Relaxed point defects in TiO2 (I41/amd)

Each is one defect in a periodic cell, named by the atoms that it adds and removes. Nearby atoms may have rearranged, and its site needn't be the most stable one. Unless it was free, the lattice is the bulk crystal's, which may come from another functional.

O in place of one Ti atom (O49Ti23, charge +2), loosely relaxed in r2SCAN:
72
Lattice="0 0 9.5836 -7.5556 7.5556 0 -9.4445 -1.8889 4.7918" pbc="T T T"
O -3.742 -0.006 2.002
O -7.529 3.725 2.031
O -3.796 3.758 1.999
Ti -7.522 5.694 2.243
Ti -3.799 1.873 2.403
Ti -11.312 5.651 2.411
O -5.672 1.847 2.831
O -9.395 5.646 2.773
O -5.653 5.643 2.78
O -11.338 1.843 4.38
O -7.582 1.788 4.416
O -3.792 1.864 4.399
O -15.029 5.633 4.367
O -7.529 5.617 4.446
O -11.296 5.656 4.351
Ti -9.478 2.024 4.733
Ti -9.402 5.663 4.696
O -10.012 -1.241 4.76
Ti -5.711 1.873 4.807
Ti -1.964 1.962 4.778
Ti -13.248 5.647 4.753
Ti -5.679 5.672 4.788
O -9.357 -0.149 5.126
O -1.879 -0.009 5.136
O -9.438 3.781 5.14
O -5.608 -0.024 5.232
O -5.659 3.738 5.199
O -13.172 3.756 5.198
O -9.418 1.808 6.668
O -1.917 1.893 6.745
O -5.636 1.854 6.819
O -13.197 5.648 6.8
O -9.474 5.617 6.773
O -5.637 5.631 6.798
Ti -1.842 -0.048 7.009
O -9.426 -1.865 7.138
Ti -5.63 -0.043 7.171
Ti -9.424 3.713 7.19
Ti -13.211 3.763 7.186
Ti -5.668 3.753 7.191
Ti -9.389 -0.081 7.369
O -7.61 7.466 7.363
O -11.328 0.036 7.587
O -7.503 0.011 7.623
O -11.315 3.742 7.559
O -7.553 3.744 7.558
O -3.774 3.772 7.595
O -3.698 -0.036 7.715
O -1.763 0.895 9.113
O -9.433 3.649 9.136
O -5.686 -0.109 9.243
O -13.194 3.814 9.176
O -5.667 3.774 9.177
O -9.445 0.023 9.25
Ti -3.948 -0.024 9.623
Ti -11.323 3.819 9.56
Ti -7.557 3.807 9.616
Ti -3.804 3.787 9.586
Ti -7.582 -0.04 9.703
O -7.5 1.84 10.024
O -11.363 1.901 9.962
O -3.847 1.867 9.996
O -15.135 5.627 9.958
O -7.635 5.594 10.009
O -11.143 5.687 9.951
O -11.324 3.772 11.539
O -7.59 -0.062 11.625
Ti -11.347 1.896 11.97
Ti -7.552 1.867 11.965
Ti -15.151 5.596 12.13
O -13.175 5.648 12.326
O -9.456 1.881 12.362

O in place of one Ti atom (O49Ti23, charge -2), loosely relaxed in r2SCAN:
72
Lattice="0 0 9.5836 -7.5556 7.5556 0 -9.4445 -1.8889 4.7918" pbc="T T T"
O -3.7 0.012 1.994
O -7.548 3.718 2.048
O -3.783 3.777 1.991
Ti -7.536 5.742 2.282
Ti -3.763 1.903 2.426
Ti -11.318 5.658 2.402
O -5.664 1.85 2.829
O -9.404 5.628 2.785
O -5.649 5.616 2.804
O -11.305 5.617 4.349
O -15.03 5.683 4.323
O -7.581 1.751 4.412
O -11.356 1.943 4.355
O -3.801 1.901 4.409
O -7.541 5.624 4.448
Ti -13.258 5.66 4.742
Ti -9.421 5.658 4.74
Ti -13.234 1.904 4.79
Ti -9.467 1.934 4.77
Ti -5.693 1.868 4.812
Ti -1.922 1.914 4.803
Ti -5.698 5.683 4.784
O -1.944 -0.012 5.115
O -9.427 3.74 5.149
O -5.592 -0.02 5.23
O -5.691 3.74 5.201
O -13.222 3.773 5.202
O -9.869 -0.007 5.378
O -9.399 1.855 6.725
O -1.931 1.892 6.747
O -9.503 5.613 6.735
O -5.638 1.866 6.799
O -13.221 5.656 6.793
Ti -1.771 -0.057 7.075
O -7.556 7.43 7.136
O -9.399 -1.871 7.167
Ti -5.609 -0.024 7.204
Ti -9.424 3.72 7.18
Ti -13.225 3.786 7.198
Ti -5.677 3.779 7.181
Ti -9.4 -0.107 7.325
O -7.506 0.033 7.643
O -11.318 3.748 7.577
O -7.546 3.789 7.584
O -3.779 3.755 7.594
O -3.738 -0.058 7.664
O -11.348 0.069 7.656
O -1.814 0.34 9.025
O -9.431 3.692 9.15
O -5.623 0.002 9.236
O -13.192 3.773 9.169
O -5.664 3.768 9.175
O -9.436 0.024 9.272
Ti -7.544 -0.039 9.645
Ti -3.808 0.034 9.598
Ti -11.323 3.802 9.565
Ti -7.552 3.816 9.63
O -15.036 5.645 9.925
O -11.351 1.902 9.979
O -7.511 1.858 10.025
O -3.791 1.908 10.017
O -7.585 5.593 10.04
O -11.216 5.687 9.962
O -11.312 3.772 11.543
O -7.542 -0.049 11.59
O -15.024 3.744 11.561
Ti -11.35 1.871 11.957
Ti -7.55 1.876 11.965
Ti -15.174 5.631 12.079
O -13.161 5.669 12.327
O -9.456 1.821 12.381
O -9.9 -1.231 14.248

O in place of one Ti atom (O49Ti23, charge -4), loosely relaxed in r2SCAN:
72
Lattice="0 0 9.5836 -7.5556 7.5556 0 -9.4445 -1.8889 4.7918" pbc="T T T"
O -7.615 3.737 2.016
O -3.972 0.006 2.08
Ti -7.553 5.768 2.274
Ti -3.777 1.854 2.405
Ti -11.363 5.688 2.413
O -5.661 1.982 2.806
O -5.65 5.556 2.802
O -9.43 5.66 2.785
O -15.067 5.713 4.318
O -11.324 1.874 4.371
O -7.536 1.885 4.393
O -3.768 1.91 4.362
O -11.331 5.649 4.363
O -7.547 5.604 4.435
Ti -9.429 5.605 4.742
Ti -13.298 5.667 4.749
Ti -9.42 1.791 4.823
Ti -13.206 1.88 4.79
Ti -5.643 1.899 4.791
O -1.92 0.001 5.112
O -5.62 0.003 5.187
O -13.228 3.769 5.198
O -9.455 3.758 5.176
O -5.63 3.772 5.21
O -9.401 0.033 5.262
O -1.954 1.914 6.73
O -9.477 5.654 6.725
O -13.174 1.881 6.762
O -9.448 1.927 6.808
O -5.631 1.9 6.773
O -13.273 5.659 6.783
Ti -9.398 -0.108 7.097
Ti -1.789 -0.005 7.051
Ti -5.618 -0.004 7.205
Ti -13.24 3.774 7.19
Ti -9.429 3.763 7.169
Ti -5.661 3.802 7.178
O -16.825 5.663 7.24
O -11.314 0.004 7.586
O -3.768 -0.007 7.565
O -7.52 0.105 7.601
O -11.331 3.807 7.588
O -7.539 3.806 7.58
O -1.759 -0.003 8.97
O -5.621 0.01 9.167
O -9.417 0.058 9.244
O -5.642 3.736 9.167
O -13.207 3.751 9.166
O -9.432 3.787 9.165
Ti -11.249 0.014 9.534
Ti -7.491 -0.002 9.572
Ti -3.624 -0.006 9.55
Ti -15.146 3.82 9.576
Ti -11.329 3.797 9.569
Ti -7.544 3.839 9.618
O -15.035 5.663 9.901
O -11.325 1.908 9.967
O -7.512 1.883 10.007
O -3.756 1.883 9.976
O -7.456 5.608 10.028
O -11.347 5.665 9.972
O -1.884 -0.04 10.369
O -7.442 -0.014 11.569
O -15.099 3.774 11.562
O -11.275 3.767 11.554
O -9.437 -1.861 11.9
Ti -11.311 1.883 11.963
Ti -7.552 1.895 11.963
Ti -15.193 5.683 12.068
O -9.436 1.806 12.375
O -13.204 1.929 12.383
O -13.19 5.547 12.351

O in place of one Ti atom (O49Ti23, charge +1, atomic moments summing to 0.8 μB), loosely relaxed in r2SCAN:
72
Lattice="0 0 9.5836 -7.5556 7.5556 0 -9.4445 -1.8889 4.7918" pbc="T T T"
O -3.767 0.002 1.989
O -3.779 3.769 2.007
O -7.54 3.701 2.051
Ti -7.494 5.593 2.259
Ti -3.818 1.892 2.4
Ti -11.272 5.669 2.4
O -5.688 1.814 2.827
O -1.877 1.843 2.785
O -9.362 5.757 2.762
O -15.003 5.638 4.34
O -11.273 5.623 4.322
O -11.342 1.823 4.368
O -7.585 1.792 4.422
O -3.796 1.905 4.379
O -7.53 5.541 4.437
Ti -9.489 2.01 4.74
Ti -9.369 5.679 4.711
O -9.997 -1.326 4.826
Ti -5.715 1.881 4.812
Ti -1.966 1.965 4.777
Ti -13.214 5.642 4.759
Ti -5.685 5.675 4.783
O -1.958 0.004 5.126
O -5.586 -0.02 5.223
O -5.63 3.743 5.21
O -13.163 3.756 5.195
O -9.485 3.783 5.166
O -9.525 -0.121 5.257
O -9.403 1.85 6.701
O -5.678 1.853 6.807
O -5.701 5.643 6.792
O -13.164 5.656 6.772
O -9.378 5.66 6.778
Ti -1.936 -0.02 7.008
Ti -5.662 -0.041 7.161
Ti -9.403 3.742 7.206
Ti -13.191 3.778 7.183
Ti -5.669 3.752 7.188
O -7.6 7.426 7.232
O -9.393 -1.875 7.269
Ti -9.42 0.048 7.365
O -7.538 -0.081 7.614
O -7.549 3.745 7.584
O -15.094 3.822 7.565
O -11.295 3.79 7.573
O -3.728 -0.013 7.691
O -1.771 0.664 9.074
O -5.689 -0.062 9.226
O -9.455 0.141 9.248
O -9.429 3.643 9.15
O -13.198 3.8 9.159
O -5.661 3.777 9.167
Ti -3.939 0.011 9.623
Ti -11.33 3.822 9.557
Ti -7.546 3.768 9.616
Ti -3.796 3.78 9.586
Ti -7.594 -0.077 9.675
O -15.09 5.631 9.947
O -11.162 5.701 9.941
O -7.459 1.821 10.05
O -11.412 1.917 9.969
O -3.871 1.893 10.009
O -7.592 5.56 10.03
O -11.287 0.005 11.512
O -11.279 3.79 11.544
O -7.683 -0.09 11.625
Ti -7.564 1.824 11.976
Ti -11.354 1.908 11.953
Ti -15.043 5.593 12.109
O -13.157 5.657 12.299
O -13.217 1.893 12.379
O -9.462 1.9 12.377

O in place of one Ti atom (O49Ti23, charge -1, atomic moments summing to 0.9 μB), relaxed in r2SCAN:
72
Lattice="0 0 9.5836 -7.5556 7.5556 0 -9.4445 -1.8889 4.7918" pbc="T T T"
O -3.736 0.012 2.006
O -7.549 3.729 2.043
O -3.784 3.777 1.987
Ti -7.519 5.735 2.279
Ti -3.771 1.905 2.415
Ti -11.32 5.66 2.406
O -5.667 1.87 2.83
O -5.641 5.628 2.801
O -9.4 5.651 2.773
O -11.297 5.619 4.345
O -15.031 5.702 4.328
O -7.579 1.743 4.415
O -11.342 1.927 4.366
O -3.801 1.902 4.404
O -7.534 5.636 4.433
Ti -13.253 5.66 4.744
Ti -9.404 5.673 4.705
Ti -13.234 1.906 4.791
Ti -5.701 1.879 4.813
Ti -1.954 1.949 4.802
Ti -9.455 2 4.759
Ti -5.688 5.685 4.788
O -1.934 -0.006 5.115
O -9.403 3.762 5.13
O -5.579 -0.016 5.238
O -5.687 3.745 5.201
O -13.217 3.776 5.199
O -9.877 -0.104 5.298
O -9.416 1.826 6.674
O -9.491 5.605 6.729
O -5.625 1.864 6.801
O -1.936 1.885 6.761
O -13.198 5.662 6.796
Ti -1.791 -0.067 7.016
O -9.394 -1.861 7.135
Ti -5.618 -0.024 7.193
Ti -9.421 3.721 7.188
Ti -13.22 3.787 7.193
Ti -5.677 3.775 7.184
O -7.573 7.481 7.182
Ti -9.4 -0.1 7.358
O -7.504 0.039 7.643
O -11.342 0.063 7.645
O -11.309 3.739 7.574
O -7.55 3.76 7.581
O -3.776 3.776 7.597
O -3.713 -0.037 7.707
O -1.738 0.253 9.117
O -9.431 3.689 9.142
O -5.654 -0.013 9.248
O -13.191 3.781 9.171
O -5.663 3.759 9.177
O -9.444 0.017 9.264
Ti -3.892 0.027 9.616
Ti -11.325 3.812 9.564
Ti -7.547 3.813 9.632
Ti -7.566 -0.043 9.668
O -15.053 5.644 9.937
O -11.347 1.906 9.982
O -7.517 1.853 10.028
O -3.771 1.9 10.007
O -7.579 5.593 10.035
O -11.208 5.692 9.959
O -11.305 3.776 11.543
O -7.543 -0.046 11.599
O -15.058 3.748 11.571
Ti -11.347 1.884 11.968
Ti -7.548 1.877 11.961
Ti -15.164 5.626 12.084
O -13.167 5.656 12.329
O -9.453 1.837 12.375
O -9.927 -1.301 14.271

O in place of one Ti atom (O49Ti23, charge -3, atomic moments summing to 0.8 μB), loosely relaxed in r2SCAN:
72
Lattice="0 0 9.5836 -7.5556 7.5556 0 -9.4445 -1.8889 4.7918" pbc="T T T"
O -7.63 3.739 2.021
O -4.011 0.007 2.089
Ti -7.524 5.749 2.296
Ti -3.792 1.854 2.41
Ti -11.386 5.695 2.437
O -1.869 1.857 2.77
O -5.669 2 2.812
O -5.634 5.543 2.809
O -9.43 5.699 2.771
O -15.081 5.713 4.328
O -11.321 1.876 4.361
O -7.534 1.869 4.401
O -3.762 1.916 4.357
O -11.324 5.638 4.362
O -7.535 5.589 4.434
Ti -9.41 5.564 4.715
Ti -13.306 5.66 4.742
Ti -9.422 1.774 4.825
Ti -13.201 1.891 4.792
Ti -5.65 1.914 4.794
O -1.901 0.007 5.054
O -5.606 0.002 5.185
O -9.447 3.746 5.165
O -13.228 3.767 5.195
O -5.614 3.779 5.215
O -9.426 0.014 5.266
O -1.975 1.917 6.706
O -9.477 5.657 6.712
O -13.166 1.875 6.76
O -9.442 1.923 6.807
O -5.615 1.894 6.774
O -13.269 5.659 6.777
O -5.679 5.668 6.78
Ti -1.823 -0.006 6.901
Ti -9.377 -0.111 7.108
Ti -5.626 -0.007 7.169
Ti -13.223 3.771 7.19
Ti -9.419 3.752 7.165
Ti -5.66 3.798 7.182
O -16.798 5.66 7.248
O -3.741 -0.011 7.597
O -7.499 0.106 7.601
O -11.32 3.811 7.588
O -7.535 3.803 7.588
O -1.77 -0.017 9.077
O -5.617 -0.003 9.166
O -9.414 0.075 9.229
O -5.635 3.716 9.177
O -13.194 3.792 9.172
O -9.423 3.784 9.159
Ti -11.265 0.068 9.502
Ti -7.529 -0.008 9.589
Ti -3.749 0.002 9.559
Ti -15.132 3.823 9.586
Ti -11.315 3.814 9.569
Ti -7.541 3.834 9.628
O -11.321 1.923 9.949
O -15.063 5.667 9.905
O -7.502 1.873 10.014
O -3.697 1.866 9.983
O -7.46 5.611 10.041
O -11.277 5.689 9.986
O -1.813 -0.054 10.364
O -7.459 -0.015 11.573
O -11.28 3.777 11.552
O -9.487 -1.844 11.952
Ti -11.316 1.899 11.962
Ti -7.558 1.898 11.966
Ti -15.227 5.683 12.078
O -9.442 1.795 12.379
O -13.204 1.942 12.384
O -13.216 5.547 12.353

Ti in place of one O atom (O47Ti25, charge +2), loosely relaxed in r2SCAN:
72
Lattice="0 0 9.5836 -7.5556 7.5556 0 -9.4445 -1.8889 4.7918" pbc="T T T"
Ti -1.811 0.388 1.549
O -3.87 0.046 2.008
O -7.719 3.787 2.006
O -3.893 3.787 1.988
Ti -7.516 5.647 2.342
Ti -3.904 1.972 2.498
O -9.377 6.187 2.549
O -5.754 1.966 2.842
O -1.919 1.867 2.856
O -11.222 5.595 4.299
O -7.596 5.648 4.335
O -7.617 1.698 4.441
O -11.328 1.902 4.405
O -3.814 1.916 4.432
O -15.004 5.745 4.365
Ti -5.746 1.874 4.831
Ti -13.136 5.635 4.778
Ti -5.678 5.641 4.781
Ti -9.471 1.886 4.859
Ti -1.932 1.916 4.886
Ti -9.406 5.693 4.874
O -5.567 -0.025 5.182
O -1.907 0.011 5.242
O -9.404 3.746 5.191
O -13.209 3.754 5.183
O -5.742 3.763 5.199
O -9.724 -0.236 5.423
O -9.429 1.9 6.814
O -5.753 1.87 6.783
O -1.904 1.895 6.834
O -13.128 5.649 6.752
O -5.657 5.646 6.777
O -9.455 5.665 6.768
Ti -5.676 -0.025 7.14
Ti -1.868 0.022 7.218
Ti -13.224 3.791 7.18
Ti -9.43 3.787 7.218
Ti -5.665 3.758 7.202
Ti -9.368 0.099 7.337
O -7.553 -0.179 7.586
O -3.791 0.043 7.566
O -11.33 3.751 7.598
O -7.553 3.813 7.626
O -15.123 3.965 7.583
O -5.701 0.095 9.141
O -1.871 -0.195 9.208
O -5.639 3.602 9.183
O -13.241 3.685 9.163
O -9.44 3.832 9.184
O -9.449 -0.025 9.27
Ti -3.866 -0.023 9.495
Ti -7.558 -0.012 9.631
Ti -3.769 3.737 9.588
Ti -11.343 3.781 9.566
Ti -7.548 3.764 9.604
O -11.322 1.897 10.019
O -7.588 1.88 10.017
O -15.054 5.643 9.989
O -7.292 5.644 9.972
O -11.433 5.666 9.958
O -3.487 1.834 10.071
O -7.517 -0.015 11.573
O -11.199 3.805 11.576
Ti -15.038 5.639 11.932
Ti -11.338 5.679 11.938
Ti -11.328 1.937 12.009
Ti -7.627 1.869 11.986
O -16.962 5.664 12.304
O -9.463 1.827 12.438
O -13.215 1.907 12.387
O -13.169 5.634 12.359
Ti -16.85 5.568 14.228

Ti in place of one O atom (O47Ti25, charge +4), loosely relaxed in r2SCAN:
72
Lattice="0 0 9.5836 -7.5556 7.5556 0 -9.4445 -1.8889 4.7918" pbc="T T T"
Ti -1.889 -0.005 1.908
O -3.795 0.01 2.025
O -7.617 3.734 2.004
Ti -3.955 2.032 2.403
Ti -7.387 5.503 2.408
O -1.858 1.685 2.698
O -9.38 5.886 2.699
O -5.725 1.905 2.796
O -3.759 1.95 4.332
O -11.288 5.612 4.31
O -11.335 1.806 4.392
O -7.554 1.866 4.392
O -7.544 5.628 4.364
O -15.039 5.67 4.384
Ti -9.465 1.853 4.79
Ti -5.708 1.91 4.81
Ti -9.401 5.587 4.813
Ti -16.844 5.664 4.762
Ti -13.159 5.658 4.815
O -9.308 -0.026 5.249
O -5.588 0.007 5.189
O -1.881 0.003 5.179
O -13.185 3.78 5.2
O -9.407 3.76 5.173
O -5.652 3.78 5.205
O -1.929 1.902 6.747
O -9.442 5.665 6.74
O -13.202 1.926 6.8
O -9.521 1.914 6.786
O -5.672 1.883 6.786
O -13.113 5.684 6.762
O -5.719 5.667 6.789
Ti -1.884 0.006 7.034
Ti -5.648 0.011 7.132
Ti -9.307 0.115 7.186
Ti -13.16 3.821 7.191
Ti -9.413 3.796 7.202
Ti -5.67 3.773 7.197
O -7.525 -0.129 7.554
O -11.304 3.807 7.603
O -7.555 3.755 7.601
O -15.062 3.903 7.589
O -3.704 0.016 7.661
O -0.083 0.007 7.659
O -9.461 0.021 9.141
O -5.728 0.017 9.154
O -13.208 3.765 9.18
O -5.669 3.78 9.178
O -9.422 3.87 9.179
Ti -3.953 0.025 9.531
Ti -7.613 -0.004 9.603
Ti -11.362 0.079 9.612
Ti -15.076 3.775 9.605
Ti -11.316 3.806 9.553
Ti -7.553 3.765 9.581
Ti -3.796 3.792 9.562
O -1.888 0.001 9.65
O -11.297 1.91 9.972
O -7.571 1.882 9.988
O -3.858 1.897 10.018
O -15.13 5.661 10.004
O -11.409 5.678 10.013
O -7.413 5.698 10.082
O -7.618 -0.025 11.566
O -11.273 3.757 11.583
Ti -15.144 5.634 11.947
Ti -7.629 1.826 11.986
Ti -11.35 1.878 12.001
Ti -11.491 5.537 11.965
O -13.224 1.93 12.387
O -9.469 1.857 12.402
O -13.262 5.653 12.35

Ti in place of one O atom (O47Ti25, charge +6), loosely relaxed in r2SCAN:
72
Lattice="0 0 9.5836 -7.5556 7.5556 0 -9.4445 -1.8889 4.7918" pbc="T T T"
Ti -1.861 0.147 1.812
O -3.747 0.054 1.985
O -7.588 3.7 2.036
Ti -3.988 2.066 2.393
Ti -7.407 5.411 2.429
O -9.335 6.041 2.635
O -1.892 1.782 2.717
O -5.753 1.903 2.818
O -3.802 1.948 4.345
O -7.567 5.63 4.33
O -11.258 5.705 4.283
O -7.638 1.709 4.416
O -11.315 1.758 4.378
O -15.042 5.714 4.354
Ti -9.484 2.171 4.692
Ti -5.741 1.893 4.814
Ti -13.137 5.672 4.788
Ti -9.406 5.78 4.804
O -9.457 3.884 5.119
O -5.594 0.009 5.182
O -1.845 0.07 5.215
O -13.145 3.803 5.171
O -5.714 3.772 5.17
O -9.383 -1.466 6.472
O -9.493 1.881 6.609
O -13.177 5.697 6.748
O -9.419 5.706 6.745
O -13.231 1.945 6.779
O -5.612 1.899 6.77
O -1.954 1.935 6.766
O -5.721 5.662 6.76
Ti -5.642 0.025 7.109
Ti -1.875 0.065 7.113
Ti -13.169 3.839 7.169
Ti -5.657 3.779 7.176
Ti -9.432 3.851 7.204
Ti -9.306 0.242 7.383
O -3.718 0.016 7.631
O -0.04 0 7.611
O -7.51 0.061 7.585
O -7.559 3.695 7.574
O -15.082 3.837 7.558
O -11.305 3.801 7.572
O -9.429 3.816 9.137
O -5.713 -0.006 9.161
O -9.469 0.12 9.199
O -13.214 3.811 9.157
O -5.666 3.783 9.155
Ti -3.948 0.05 9.495
O -1.828 0.097 9.516
Ti -7.528 3.647 9.523
Ti -11.322 3.845 9.544
Ti -7.362 7.288 9.454
Ti -7.559 -0.04 9.617
Ti -11.45 0.129 9.634
Ti -15.072 3.747 9.572
O -11.362 1.946 9.971
O -7.541 1.856 10.009
O -3.858 1.914 10.012
O -7.473 5.596 10.03
O -15.15 5.657 9.964
O -11.35 5.719 9.978
O -7.607 -0.047 11.56
O -11.234 3.811 11.565
Ti -15.091 5.619 11.914
Ti -11.444 5.597 11.937
Ti -7.631 1.773 11.998
Ti -11.368 1.925 11.976
O -9.475 1.931 12.347
O -13.229 5.659 12.329
O -13.22 1.994 12.378
Ti -13.221 1.919 14.34

Ti in place of one O atom (O47Ti25, charge +5, atomic moments summing to 0.7 μB), loosely relaxed in r2SCAN:
72
Lattice="0 0 9.5836 -7.5556 7.5556 0 -9.4445 -1.8889 4.7918" pbc="T T T"
Ti -1.91 0.014 1.871
O -3.764 0.009 2.032
O -7.596 3.706 2.015
Ti -3.963 2.044 2.398
Ti -7.395 5.429 2.439
O -1.84 1.678 2.699
O -9.356 5.919 2.702
O -5.726 1.896 2.797
O -3.762 1.95 4.326
O -11.28 5.614 4.307
O -11.332 1.796 4.396
O -7.564 1.819 4.397
O -7.549 5.606 4.377
O -15.038 5.676 4.367
Ti -9.465 1.878 4.776
Ti -5.704 1.898 4.814
Ti -9.404 5.595 4.814
Ti -13.148 5.653 4.812
O -5.582 0.001 5.19
O -1.888 0.008 5.179
O -13.178 3.781 5.198
O -9.427 3.753 5.167
O -5.658 3.768 5.202
O -9.36 -0.075 5.326
O -1.929 1.903 6.747
O -9.437 5.674 6.737
O -13.195 1.928 6.801
O -9.485 1.949 6.804
O -5.683 1.881 6.787
O -13.136 5.681 6.761
O -5.704 5.66 6.784
Ti -1.901 0.019 7.028
Ti -5.666 0.006 7.123
Ti -9.314 0.209 7.219
Ti -13.163 3.823 7.193
Ti -9.415 3.837 7.223
Ti -5.665 3.767 7.194
O -7.54 -0.12 7.559
O -3.716 0.013 7.646
O -0.07 0 7.628
O -11.304 3.813 7.606
O -7.549 3.773 7.609
O -15.07 3.874 7.593
O -9.467 0.037 9.155
O -5.735 0.016 9.151
O -13.206 3.768 9.181
O -5.672 3.806 9.186
O -9.418 3.893 9.183
Ti -3.964 0.025 9.505
Ti -7.615 -0.017 9.602
O -1.884 0.006 9.62
Ti -11.373 0.087 9.611
Ti -7.542 3.74 9.57
Ti -15.067 3.757 9.6
Ti -11.315 3.81 9.552
O -11.304 1.916 9.974
O -7.58 1.886 9.984
O -3.867 1.89 10.021
O -15.133 5.653 9.99
O -11.408 5.687 10.017
O -7.451 5.761 10.15
O -7.609 -0.035 11.558
O -11.248 3.757 11.587
Ti -15.109 5.617 11.923
Ti -7.622 1.79 11.994
Ti -11.356 1.881 12.003
Ti -11.478 5.53 11.965
O -13.248 5.649 12.345
O -9.467 1.845 12.412
O -13.223 1.925 12.391
Ti -16.836 5.666 14.261
Ti -13.233 1.903 14.356

One interstitial Ti atom (O96Ti49, charge +4), relaxed in r2SCAN:
145
Lattice="0 -7.5556 9.5836 0 7.5556 9.5836 -11.3335 -7.5556 0" pbc="T T T"
O -11.235 -7.56 1.968
O -7.588 -3.775 2.003
O -3.871 -3.78 1.967
O -1.887 -1.893 2.306
Ti -11.324 -5.66 2.442
Ti -7.552 -5.666 2.405
Ti -3.957 -1.895 2.455
O -9.439 -5.668 2.82
O -5.667 -5.668 2.819
O -5.739 -1.893 2.819
O -3.706 -1.89 4.308
O -0.067 -1.888 4.307
O -7.553 -5.664 4.406
O -3.772 -5.699 4.397
O -7.568 -1.886 4.427
O -0.001 1.92 4.398
Ti -9.37 -9.441 4.839
Ti -9.432 -5.666 4.799
Ti -5.676 -5.66 4.797
Ti -5.737 -1.887 4.838
Ti -1.887 1.865 4.79
Ti -1.886 -1.891 4.917
O -9.484 -7.557 5.197
O -5.67 -7.555 5.221
O -9.436 -3.774 5.221
O -5.621 -3.773 5.197
O -1.886 -3.787 5.198
O -5.622 -0.003 5.198
O -1.885 0.004 5.2
O -9.445 -9.443 6.779
O -9.436 -5.669 6.79
O -5.675 -5.66 6.789
O -1.889 -5.662 6.809
O -9.491 -1.886 6.815
O -5.666 -1.889 6.779
O -1.888 -1.892 6.769
O -1.89 1.878 6.812
Ti -9.458 -11.339 7.185
Ti -9.459 -7.544 7.184
Ti -5.703 -7.546 7.171
Ti -9.409 -3.78 7.173
Ti -5.651 -3.787 7.186
Ti -1.887 -3.816 7.211
Ti -5.654 0.009 7.188
Ti -1.889 0.033 7.215
Ti -1.888 3.755 7.162
O -7.569 -7.57 7.598
O -3.767 -7.498 7.645
O -7.541 -3.76 7.599
O -3.768 -3.759 7.608
O -0.008 -3.758 7.607
O -7.542 -0.014 7.6
O -3.769 -0.025 7.608
O -0.007 -0.022 7.608
O -0.01 3.716 7.646
O -9.47 -11.347 9.183
O -9.469 -7.542 9.182
O -5.724 -7.538 9.194
O -9.387 -3.795 9.194
O -5.641 -3.792 9.183
O -1.888 -3.747 9.183
O -9.388 0.018 9.194
O -5.642 0.012 9.184
O -1.888 -0.039 9.185
O -1.888 -7.728 9.301
O -1.888 3.943 9.303
Ti -11.163 -14.966 9.581
Ti -7.63 -11.334 9.608
Ti -7.63 -7.548 9.608
Ti -3.949 -7.415 9.581
Ti -11.162 -3.928 9.583
Ti -7.483 -3.777 9.609
Ti -3.762 -3.743 9.598
Ti -0.015 -3.739 9.597
Ti -7.484 0.008 9.608
Ti -3.762 -0.048 9.597
Ti -0.013 -0.045 9.598
Ti -3.949 3.626 9.582
O -3.79 -9.449 9.929
O -11.321 -1.891 9.929
O -11.328 -9.448 10.028
O -7.599 -9.443 10.009
O -7.555 -5.665 10.008
O -3.735 -5.638 9.993
O -0.041 -5.634 9.993
O -7.511 -1.887 10.01
O -3.782 -1.895 10.028
O -3.735 1.849 9.991
O -7.556 1.89 10.007
O -0.041 1.852 9.992
Ti -1.888 5.663 10.048
O -7.587 -7.557 11.586
O -3.872 -7.565 11.552
O -11.234 -3.776 11.551
O -7.519 -3.774 11.587
O -3.761 -3.784 11.596
O -0.011 -3.78 11.595
O -7.519 -0.001 11.586
O -3.761 -0.006 11.595
O -0.01 -0.003 11.595
Ti -7.639 -9.443 11.979
Ti -11.324 -5.68 12.024
Ti -7.552 -5.666 11.989
Ti -3.78 -5.664 12.025
Ti -11.148 -1.89 12.038
Ti -7.467 -1.887 11.981
Ti -3.755 -1.896 12.026
Ti -0.016 -1.893 12.025
Ti -3.78 1.872 12.023
O -9.47 -9.446 12.431
O -9.439 -5.667 12.404
O -5.667 -5.67 12.405
O -1.886 -5.735 12.404
O -9.367 -1.888 12.402
O -5.635 -1.892 12.433
O -1.886 -1.894 12.442
O -1.886 1.946 12.401
O -7.553 -5.665 13.99
O -3.771 -5.638 13.983
O -7.539 -1.887 14.012
O -3.762 -1.892 14.014
O -0.01 -1.89 14.013
O -0.001 1.859 13.982
Ti -9.467 -9.441 14.42
Ti -9.431 -5.658 14.383
Ti -5.676 -5.671 14.384
Ti -5.639 -1.888 14.423
Ti -1.886 -1.892 14.421
Ti -1.887 1.907 14.371
O -9.438 -7.554 14.805
O -9.485 -3.772 14.781
O -5.67 -3.777 14.806
O -1.885 -3.78 14.832
O -1.886 -0.004 14.83
O -9.436 -5.659 16.374
O -5.674 -5.672 16.375
O -5.62 -1.888 16.4
O -1.888 -1.892 16.442
Ti -1.889 0.016 16.743
Ti -9.412 -7.546 16.756
Ti -5.701 -3.783 16.757
O -7.569 -3.76 17.183
O -3.768 -3.84 17.23
O -0.01 0.061 17.229
O -5.724 -3.799 18.779
